Relaxed structures from a DFT study of one Sb atom on free-standing monolayer 1H-MoSe2 with a vacancy of one Mo and three of its Se neighbours (cut from the upper face)

They can include metastable forms and reference structures, such as a clean host or a free molecule. Learned potentials proposed many of the starting structures, and made any amorphous part.

A slab (Mo26SbSe51, net moment 1 μB), relaxed in r2SCAN+rVV10:
78
Lattice="14.8664 8.5831 0 -14.8664 8.5831 0 0 0 17" pbc="T T F"
Sb 12.394 7.262 5.641
Se -3.308 13.331 7.919
Se 0.024 13.342 7.902
Se 3.332 13.334 7.942
Se 3.298 1.947 7.989
Se -3.278 1.961 7.967
Se -1.616 4.743 8.029
Se 1.643 4.72 8.045
Se -8.246 4.787 8.02
Se -4.942 4.795 8.024
Se 4.967 4.783 8.034
Se 8.266 4.782 8.01
Se -6.58 7.647 8.028
Se -3.274 7.64 8.037
Se 3.305 7.629 8.044
Se 6.606 7.647 8.029
Se -9.879 7.68 7.983
Se 9.893 7.68 7.959
Se 13.308 7.771 8.031
Se -8.242 10.506 8.033
Se -4.936 10.489 8.019
Se -1.617 10.489 8.027
Se 1.662 10.485 8.037
Se 4.967 10.487 8.023
Se 8.266 10.514 8.019
Se 0.019 7.602 8.062
Se -13.404 7.824 8.448
Mo -1.657 14.306 9.491
Mo 1.696 14.299 9.527
Mo -9.928 5.759 9.645
Mo 9.961 5.763 9.618
Mo -11.476 8.63 9.629
Mo 11.525 8.619 9.579
Mo -1.676 2.836 9.676
Mo 1.691 2.807 9.691
Mo -4.937 2.877 9.667
Mo 4.965 2.872 9.685
Mo -6.593 5.741 9.682
Mo -3.281 5.727 9.683
Mo 0.011 5.668 9.707
Mo 3.31 5.718 9.693
Mo 6.626 5.741 9.682
Mo -8.233 8.591 9.688
Mo -4.929 8.595 9.692
Mo -1.63 8.59 9.701
Mo 1.664 8.586 9.705
Mo 4.963 8.592 9.696
Mo 8.272 8.596 9.676
Mo -6.578 11.46 9.673
Mo -3.282 11.471 9.658
Mo 0.019 11.501 9.66
Mo 3.324 11.463 9.672
Mo 6.612 11.456 9.676
Se -0.031 1.327 10.556
Se 0.006 13.578 11.235
Se -1.657 4.689 11.347
Se 1.674 4.677 11.347
Se -8.278 4.797 11.314
Se -4.943 4.774 11.333
Se 4.979 4.777 11.341
Se 8.319 4.804 11.306
Se -9.922 7.631 11.33
Se -6.587 7.643 11.349
Se 6.632 7.644 11.345
Se 9.98 7.638 11.297
Se 11.59 10.425 11.319
Se -8.233 10.511 11.336
Se -4.919 10.523 11.333
Se -1.623 10.542 11.326
Se 1.655 10.537 11.331
Se 4.961 10.514 11.342
Se 8.275 10.51 11.329
Se -3.224 13.444 11.258
Se 3.267 13.424 11.286
Se -3.281 7.634 11.354
Se 0.014 7.607 11.356
Se 3.313 7.627 11.359
Se -11.563 10.438 11.357

A slab (Mo26SbSe51, net moment 1 μB), relaxed in r2SCAN+rVV10:
78
Lattice="14.8664 8.5831 0 -14.8664 8.5831 0 0 0 17" pbc="T T F"
Se -3.279 1.993 6.644
Se 8.256 4.771 6.646
Se 9.868 7.659 6.587
Se 13.217 7.809 6.579
Se -3.212 13.415 6.626
Se 1.582 4.657 6.73
Se 4.901 4.718 6.694
Se -4.982 4.799 6.683
Se -1.639 4.769 6.678
Se -6.639 7.642 6.692
Se -0.003 7.595 6.718
Se 3.271 7.59 6.701
Se 6.574 7.616 6.661
Se -3.309 7.651 6.671
Se -8.308 10.472 6.686
Se -4.942 10.522 6.66
Se -1.622 10.515 6.681
Se 1.658 10.484 6.717
Se 4.937 10.48 6.705
Se 8.234 10.503 6.676
Se 0.125 13.424 6.729
Se 6.561 13.37 6.739
Se -10.025 7.608 6.786
Se -11.729 10.349 6.811
Se 3.297 13.38 6.78
Mo 11.504 8.608 8.199
Mo -4.975 2.875 8.319
Mo -3.313 5.748 8.334
Mo 6.592 5.708 8.311
Mo 9.95 5.76 8.269
Mo -4.958 8.614 8.324
Mo -1.665 8.597 8.339
Mo 4.942 8.551 8.344
Mo 8.249 8.568 8.309
Mo -6.615 11.452 8.308
Mo -3.276 11.505 8.307
Mo -1.585 14.407 8.271
Sb 0.429 16.624 8.286
Mo -1.712 2.951 8.396
Mo -6.616 5.739 8.357
Mo -0.028 5.673 8.382
Mo 3.257 5.68 8.358
Mo -8.279 8.583 8.365
Mo 1.643 8.567 8.366
Mo -9.954 11.403 8.362
Mo 3.313 11.417 8.393
Mo 6.595 11.429 8.359
Mo 0.008 11.457 8.363
Mo 4.928 14.299 8.448
Mo 1.594 2.846 8.473
Mo 1.744 14.225 8.545
Mo -11.57 8.486 8.556
Se -0.176 1.666 9.767
Se 8.293 4.79 9.938
Se 9.967 7.628 9.936
Se -3.242 13.479 9.937
Se 4.952 4.748 9.986
Se -4.959 4.769 9.991
Se -0.027 7.622 10.009
Se 3.294 7.596 10.011
Se 6.617 7.6 9.979
Se -6.591 7.657 10.001
Se -3.323 7.66 9.991
Se 4.971 10.436 10.023
Se 11.529 10.418 9.962
Se -8.255 10.512 9.996
Se -4.94 10.546 9.962
Se -1.671 10.514 9.989
Se 1.633 10.472 10.03
Se 8.264 10.468 9.984
Se 6.637 13.329 10.037
Se 3.283 1.899 10.095
Se 1.625 4.735 10.075
Se -1.717 4.784 10.053
Se -9.843 7.634 10.118
Se -0.069 13.371 10.053
Se 3.354 13.245 10.153
Se 1.87 16.048 10.421

A slab (Mo26SbSe51, net moment 1 μB), relaxed in r2SCAN+rVV10:
78
Lattice="14.8664 8.5831 0 -14.8664 8.5831 0 0 0 17" pbc="T T F"
Sb 0.001 1.743 6.747
Se 0.07 13.367 6.843
Se -4.977 4.743 6.902
Se -1.654 4.726 6.871
Se 1.645 4.686 6.883
Se 4.967 4.726 6.89
Se -9.93 7.596 6.905
Se -6.598 7.606 6.887
Se -3.301 7.605 6.871
Se 0.007 7.587 6.875
Se 3.308 7.584 6.876
Se 6.61 7.606 6.881
Se 9.924 7.653 6.867
Se -11.549 10.387 6.914
Se -8.237 10.462 6.891
Se -4.928 10.483 6.868
Se -1.636 10.473 6.869
Se 1.665 10.459 6.872
Se 4.96 10.464 6.882
Se 8.242 10.476 6.911
Se 11.529 10.499 6.891
Se -6.569 13.346 6.88
Se 6.587 13.341 6.921
Se -3.213 13.372 6.869
Se 3.309 13.356 6.887
Se 13.627 7.947 7.649
Mo -3.307 5.708 8.54
Mo -0.004 5.678 8.536
Mo 3.304 5.679 8.538
Mo 6.623 5.7 8.534
Mo 1.658 8.549 8.528
Mo -8.237 8.553 8.548
Mo -4.939 8.576 8.533
Mo -1.645 8.56 8.522
Mo 4.954 8.552 8.538
Mo 11.495 8.608 8.532
Mo -6.572 11.429 8.531
Mo -3.276 11.445 8.529
Mo 0.016 11.428 8.522
Mo 3.314 11.416 8.535
Mo -4.894 14.322 8.523
Mo -1.561 14.277 8.506
Mo 1.715 2.815 8.588
Mo -1.747 2.882 8.589
Mo -6.608 5.712 8.561
Mo -11.495 8.541 8.622
Mo 8.251 8.554 8.558
Mo -9.888 11.404 8.554
Mo 6.589 11.417 8.561
Mo 9.883 11.427 8.578
Mo 1.666 14.21 8.583
Mo 4.926 14.298 8.574
Se 1.351 16.337 9.639
Se -0.066 1.851 10.075
Se 1.645 4.743 10.217
Se 4.972 4.742 10.195
Se -4.956 4.764 10.216
Se -1.663 4.789 10.224
Se -6.58 7.624 10.209
Se -3.293 7.62 10.189
Se 0.003 7.6 10.18
Se 3.301 7.589 10.19
Se 6.599 7.594 10.203
Se 9.929 7.603 10.216
Se -8.217 10.475 10.197
Se -4.921 10.489 10.189
Se -1.633 10.469 10.177
Se 1.652 10.458 10.182
Se 4.941 10.451 10.208
Se 8.23 10.46 10.221
Se -6.559 13.346 10.173
Se -0.016 13.339 10.221
Se 3.279 13.306 10.235
Se 6.598 13.335 10.216
Se -3.236 13.389 10.172
Se -9.885 7.621 10.253
Se 11.525 10.432 10.251
Se -11.529 10.456 10.253

A slab (Mo26SbSe51, net moment 1 μB), relaxed in r2SCAN+rVV10:
78
Lattice="14.8664 8.5831 0 -14.8664 8.5831 0 0 0 17" pbc="T T F"
Se -12.97 7.52 6.584
Se -9.802 7.642 6.851
Se 9.859 7.678 6.949
Se 3.329 13.289 6.884
Se -3.29 13.398 6.931
Se -0.009 13.374 6.909
Se -3.266 1.977 7.039
Se 3.245 1.957 6.951
Se -8.231 4.757 6.965
Se -4.94 4.78 7.019
Se 4.919 4.773 7.014
Se 8.247 4.797 6.994
Se -6.559 7.646 6.98
Se -3.281 7.639 7.024
Se 3.257 7.588 7.04
Se 6.565 7.631 7.01
Se -8.259 10.518 6.974
Se -4.937 10.52 6.993
Se -1.642 10.507 7.016
Se 1.629 10.477 7.005
Se 4.934 10.462 7
Se 8.251 10.495 7.011
Se -1.631 4.725 7.066
Se 1.565 4.653 7.065
Se -0.009 7.592 7.064
Se 13.33 7.912 7.233
Mo 1.728 14.356 8.449
Mo -11.456 8.541 8.46
Mo -1.667 14.37 8.532
Mo -9.926 5.75 8.555
Mo -6.608 5.743 8.644
Mo 9.935 5.774 8.621
Mo -8.239 8.591 8.611
Mo 11.448 8.595 8.606
Mo -9.924 11.431 8.64
Mo 6.582 11.445 8.644
Mo -6.604 11.462 8.637
Mo -3.295 11.51 8.646
Mo 0.009 11.501 8.641
Mo 3.288 11.461 8.637
Mo 1.592 2.755 8.731
Mo -3.304 5.743 8.694
Mo -0.02 5.672 8.733
Mo 3.257 5.669 8.694
Mo 6.583 5.727 8.664
Sb -14.188 8.469 8.721
Mo -4.941 8.614 8.659
Mo -1.654 8.606 8.691
Mo 1.635 8.587 8.694
Mo 4.922 8.57 8.677
Mo 8.225 8.579 8.668
Mo 9.882 11.457 8.683
Mo -1.713 2.906 8.804
Se -9.946 7.621 10.224
Se 3.261 13.459 10.218
Se 0.035 13.562 10.194
Se 4.943 4.732 10.321
Se -8.305 4.801 10.263
Se -4.987 4.787 10.327
Se 8.282 4.791 10.285
Se 3.277 7.603 10.341
Se 6.58 7.625 10.331
Se 9.911 7.622 10.324
Se -6.614 7.653 10.298
Se -3.316 7.669 10.342
Se -11.571 10.347 10.275
Se -8.256 10.491 10.287
Se -4.942 10.542 10.302
Se 1.638 10.542 10.317
Se 4.923 10.511 10.31
Se 8.213 10.5 10.319
Se -1.642 10.564 10.31
Se -3.245 13.473 10.273
Se -0.165 1.815 10.413
Se 1.635 4.659 10.377
Se -1.706 4.798 10.416
Se -0.01 7.633 10.356
Se 11.492 10.43 10.36
